Relaxed crystal structures

MnCo6As4 (P-6m2), relaxed in r2SCAN:
{"group": "P-6m2", "cell": {"a": 6.803, "c": 3.469}, "sites": [["Mn", "1a", 0, 0, 0], ["Co", "3j", 0.5349, 0.4651, 0], ["Co", "3k", 0.1989, 0.8011, 0.5], ["As", "1c", "1/3", "2/3", 0], ["As", "3k", 0.8168, 0.1832, 0.5]]}

Mn3GeAs4 (I-42m), relaxed in r2SCAN:
{"group": "I-42m", "cell": {"a": 5.713, "c": 11.59}, "sites": [["Ge", "2a", 0, 0, 0], ["Mn", "2b", 0, 0, 0.5], ["Mn", "4d", 0, 0.5, 0.25], ["As", "8i", 0.2449, 0.2449, 0.1227]]}
